Relaxed structures: I4/mmm SrGa4(103) on P4/nbm BaAl2Te4(100)

3 cells of SrGa4(103) on 2 of BaAl2Te4(100), with [33-1] along [01-1]; the film is strained by +1.7% and +0.7% in the plane and −0.5% along its normal. The learned potential PET-MAD placed the film on the substrate, for up to three pairs of terminations. DFT then relaxed up to 6 Å on each side of the interface, with the rest of the substrate held and the rest of the film rigid, and the same atoms of each slab alone.

The interface (20 Al, 10 Ba, 60 Ga, 15 Sr and 40 Te atoms), relaxed in r2SCAN+rVV10:
145
Lattice="6.7176 8.5429 0 -6.7176 8.5429 0 0 0 48" pbc="T T F"
Te 1.679 2.79 6.811
Te -1.676 5.761 6.81
Te 1.679 11.333 6.811
Te -1.676 14.304 6.81
Al -3.358 4.275 8.198
Al -0.001 4.273 8.171
Al 3.36 4.275 8.198
Al -0.001 12.816 8.171
Ba -0.002 8.543 8.42
Ba 6.716 8.543 8.42
Te -1.681 2.844 9.655
Te 1.68 5.702 9.655
Te -1.681 11.387 9.655
Te 1.68 14.245 9.655
Te -1.692 7.101 11.12
Te 5.026 7.101 11.12
Te -5.024 9.986 11.123
Te 1.693 9.986 11.123
Al 0 0 12.545
Ba 0 4.271 12.545
Al -3.359 8.543 12.545
Al 0 8.543 12.545
Al 3.359 8.543 12.545
Ba 0 12.814 12.545
Te -5.028 7.107 13.981
Te 1.69 7.107 13.981
Te -1.69 9.979 13.981
Te 5.028 9.979 13.981
Te 1.69 2.836 15.381
Te -1.69 5.707 15.381
Te 1.69 11.379 15.381
Te -1.69 14.25 15.381
Ba 0 0 16.816
Al -3.359 4.271 16.816
Al 0 4.271 16.816
Al 3.359 4.271 16.816
Ba 0 8.543 16.816
Al 0 12.814 16.816
Te -1.69 2.836 18.252
Te 1.69 5.707 18.252
Te -1.69 11.379 18.252
Te 1.69 14.25 18.252
Te -1.69 7.107 19.652
Te 5.028 7.107 19.652
Te -5.028 9.979 19.652
Te 1.69 9.979 19.652
Al 0 0 21.088
Ba 0 4.271 21.088
Al -3.359 8.543 21.088
Al 0 8.543 21.088
Al 3.359 8.543 21.088
Ba 0 12.814 21.088
Te -5.035 7.119 22.535
Te 5.04 9.966 22.538
Te 1.68 7.148 22.562
Te -1.684 9.95 22.553
Te -1.646 5.774 23.838
Te 1.756 2.776 23.866
Te 1.578 11.29 23.895
Te -1.659 14.349 23.898
Al 3.355 12.79 25.114
Al -0.004 4.226 25.226
Al 3.347 4.346 25.225
Al 0.053 12.914 25.289
Ba -6.65 8.582 25.464
Ba -0.099 8.552 25.632
Te -1.75 2.8 26.564
Te 1.656 5.681 26.691
Te 1.813 14.286 26.661
Te -1.675 11.574 26.846
Ga -1.609 7.363 28.687
Ga 0.515 1.747 28.876
Ga 2.774 10.28 28.891
Ga 2.87 7.749 29.029
Ga 0.59 16.283 29.035
Ga -1.757 9.806 29.279
Sr -1.651 4.201 29.547
Sr 2.826 4.189 29.491
Sr 0.602 12.755 29.46
Ga 5.089 6.774 29.85
Ga 0.574 6.836 29.983
Ga -3.804 6.852 29.98
Ga 5.05 9.403 30.212
Ga -4.101 9.405 30.276
Ga 0.653 9.392 30.27
Ga 2.857 11.007 31.544
Ga 0.616 2.468 31.562
Ga -1.606 11.068 31.621
Ga -1.651 13.679 31.825
Ga -3.89 5.126 31.866
Ga 0.598 5.115 31.865
Sr -1.63 7.682 32.359
Sr 2.854 7.676 32.353
Sr 0.594 16.212 32.353
Ga -3.83 10.246 32.741
Ga 0.617 10.242 32.744
Ga 5.109 10.215 32.705
Ga -1.648 4.269 33.01
Ga 2.832 4.3 33.007
Ga 0.595 12.84 32.993
Ga -3.86 5.997 34.387
Ga 0.618 5.997 34.387
Ga -1.621 14.54 34.387
Ga -3.863 8.609 34.662
Ga 0.615 8.609 34.662
Ga 5.093 8.609 34.662
Sr 0.617 2.594 35.066
Sr -1.623 11.137 35.066
Sr 2.856 11.137 35.066
Ga -1.621 5.116 35.471
Ga 2.857 5.116 35.471
Ga 0.618 13.659 35.471
Ga -1.625 7.732 35.746
Ga 2.853 7.732 35.746
Ga 0.614 16.275 35.746
Ga -3.864 9.48 37.138
Ga 0.614 9.48 37.138
Ga 5.093 9.48 37.138
Ga -1.627 3.518 37.38
Ga -3.866 12.061 37.38
Ga 0.612 12.061 37.38
Sr -3.864 6.049 37.749
Sr 0.614 6.049 37.749
Sr -1.625 14.592 37.749
Ga -6.102 8.612 38.258
Ga -1.624 8.612 38.258
Ga 2.854 8.612 38.258
Ga 0.611 2.738 38.554
Ga -1.629 11.281 38.554
Ga 2.85 11.281 38.554
Ga -1.624 4.369 39.877
Ga 2.855 4.369 39.877
Ga 0.616 12.912 39.877
Ga -1.63 6.979 40.26
Ga 2.849 6.979 40.26
Ga 0.61 15.522 40.26
Sr -3.867 9.538 40.605
Sr 0.612 9.538 40.605
Sr 5.09 9.538 40.605
Ga -3.87 5.996 41.108
Ga 0.608 5.996 41.108
Ga -1.631 14.539 41.108
Ga 0.615 3.441 41.209
Ga -1.625 11.984 41.209
Ga 2.854 11.984 41.209

The strained slab of I4/mmm SrGa4(103) alone (60 Ga and 15 Sr atoms), relaxed in r2SCAN+rVV10:
75
Lattice="6.7176 8.5429 0 -6.7176 8.5429 0 0 0 25.6" pbc="T T F"
Ga 0.617 1.823 6.647
Ga -1.621 10.367 6.646
Ga 2.856 10.366 6.646
Ga -6.115 7.816 6.764
Ga -1.637 7.817 6.764
Ga 2.842 7.817 6.764
Sr -1.631 4.254 7.263
Sr 2.847 4.254 7.263
Sr 0.608 12.797 7.263
Ga -3.875 6.821 7.608
Ga 0.603 6.821 7.607
Ga 5.082 6.82 7.607
Ga -3.862 9.433 7.975
Ga 0.615 9.433 7.976
Ga 5.093 9.433 7.976
Ga 0.6 2.476 9.301
Ga -1.64 11.018 9.301
Ga 2.839 11.018 9.301
Ga -3.871 5.166 9.586
Ga 0.607 5.166 9.586
Ga -1.632 13.709 9.586
Sr -1.634 7.73 10.105
Sr 2.844 7.732 10.104
Sr 0.605 16.276 10.104
Ga -3.881 10.279 10.472
Ga 0.598 10.279 10.472
Ga 5.076 10.278 10.472
Ga -1.632 4.316 10.742
Ga 2.846 4.316 10.742
Ga 0.607 12.859 10.743
Ga -3.873 6.051 12.123
Ga 0.605 6.051 12.123
Ga -1.634 14.594 12.123
Ga -3.877 8.664 12.398
Ga 0.602 8.664 12.398
Ga 5.08 8.664 12.398
Sr 0.604 2.649 12.803
Sr -1.636 11.192 12.803
Sr 2.843 11.192 12.803
Ga -1.634 5.171 13.207
Ga 2.844 5.171 13.207
Ga 0.605 13.714 13.207
Ga -6.117 7.787 13.483
Ga -1.638 7.787 13.483
Ga 2.84 7.787 13.483
Ga -3.877 9.534 14.875
Ga 0.601 9.534 14.875
Ga 5.08 9.534 14.875
Ga -1.64 3.573 15.116
Ga -3.879 12.116 15.116
Ga 0.599 12.116 15.116
Sr -3.877 6.104 15.486
Sr 0.601 6.104 15.486
Sr -1.638 14.647 15.486
Ga -6.115 8.666 15.995
Ga -1.637 8.666 15.995
Ga 2.841 8.666 15.995
Ga 0.598 2.793 16.291
Ga -1.642 11.336 16.291
Ga 2.837 11.336 16.291
Ga -1.637 4.423 17.614
Ga 2.842 4.423 17.614
Ga 0.603 12.966 17.614
Ga -1.643 7.034 17.996
Ga 2.836 7.034 17.996
Ga 0.597 15.577 17.996
Sr -3.88 9.593 18.342
Sr 0.599 9.593 18.342
Sr 5.077 9.593 18.342
Ga -3.883 6.051 18.845
Ga 0.595 6.051 18.845
Ga -1.644 14.593 18.845
Ga 0.601 3.496 18.946
Ga -1.638 12.039 18.946
Ga 2.841 12.039 18.946
